Relaxed surfaces of BaPd2Au3 (P6/mmm)

Miller indices refer to the conventional cell with roughly a = 5.7 Å, c = 4.6 Å. A slab's termination, or an adsorbate's site, needn't be the most stable one. Unless it was free, the lattice is the bulk crystal's, which may come from another functional.

A (0001) slab (6 Au, 2 Ba and 4 Pd atoms), relaxed in RPBE with the first 6 atoms held:
12
Lattice="5.7681 0 0 -2.8841 4.9953 0 0 0 22.713" pbc="T T F"
Au 2.884 0 6.682
Au -1.442 2.498 6.682
Au 1.442 2.498 6.682
Ba 0 0 8.954
Pd 2.884 1.665 8.954
Pd 0 3.33 8.954
Au 2.884 0 11.249
Au -1.442 2.498 11.249
Au 1.442 2.498 11.249
Pd 2.884 1.665 13.523
Pd 0 3.33 13.523
Ba 0 0 13.581

A (0001) slab (6 Au, 2 Ba and 4 Pd atoms), relaxed in RPBE with the first 6 atoms held:
12
Lattice="5.7681 0 0 -2.8841 4.9953 0 0 0 22.713" pbc="T T F"
Ba 0 0 6.616
Pd 2.884 1.665 6.684
Pd 0 3.33 6.684
Au 2.884 0 8.954
Au -1.442 2.498 8.954
Au 1.442 2.498 8.954
Pd 2.884 1.665 11.23
Pd 0 3.33 11.23
Ba 0 0 11.383
Au 2.884 0 13.522
Au -1.442 2.498 13.522
Au 1.442 2.498 13.522

A (0001) slab with OH added as an adsorbate (6 Au, 2 Ba, 1 H, 1 O and 4 Pd atoms), relaxed in RPBE with the first 6 atoms held:
14
Lattice="5.7681 0 0 -2.8841 4.9953 0 0 0 22.713" pbc="T T F"
Au 2.884 0 6.682
Au -1.442 2.498 6.682
Au 1.442 2.498 6.682
Ba 0 0 8.954
Pd 2.884 1.665 8.954
Pd 0 3.33 8.954
Au -1.44 2.497 11.171
Au 1.449 2.484 11.268
Au 0.009 4.982 11.27
Pd 2.966 1.711 13.485
Pd -0.077 3.278 13.486
Ba -0.01 0.021 13.645
O 4.661 1.912 15.066
H 4.422 2.324 15.909
